Relaxed crystal structures

CoMnO2 (Pmc21), relaxed in r2SCAN+U:
{"group": "Pmc2_1", "cell": {"a": 3.326, "b": 5.675, "c": 5.344}, "sites": [["Mn", "2a", 0, 0.3252, 0], ["Co", "2b", 0.5, 0.832, -0.0039], ["O", "2a", 0, 0.3309, 0.3845], ["O", "2b", 0.5, 0.8421, 0.368]]}

MnFeO2 (I-42d), relaxed in r2SCAN+U:
{"group": "I-42d", "cell": {"a": 4.538, "c": 9.929}, "sites": [["Mn", "4a", 0, 0, 0], ["Fe", "4b", 0, 0, 0.5], ["O", "8d", 0.2572, 0.25, 0.125]]}

CoMnO2 (P-4m2), relaxed in r2SCAN+U:
{"group": "P-4m2", "cell": {"a": 3.295, "c": 4.614}, "sites": [["Mn", "1a", 0, 0, 0], ["Co", "1c", 0.5, 0.5, 0.5], ["O", "2g", 0, 0.5, 0.2598]]}

CuNiO2 (C2/m), relaxed in r2SCAN+U:
{"group": "C2/m", "cell": {"a": 5.461, "b": 2.825, "c": 5.794, "beta": 120.46}, "sites": [["Cu", "2a", 0, 0, 0], ["Ni", "2d", 0, 0.5, 0.5], ["O", "4i", 0.688, 0, 0.2687]]}
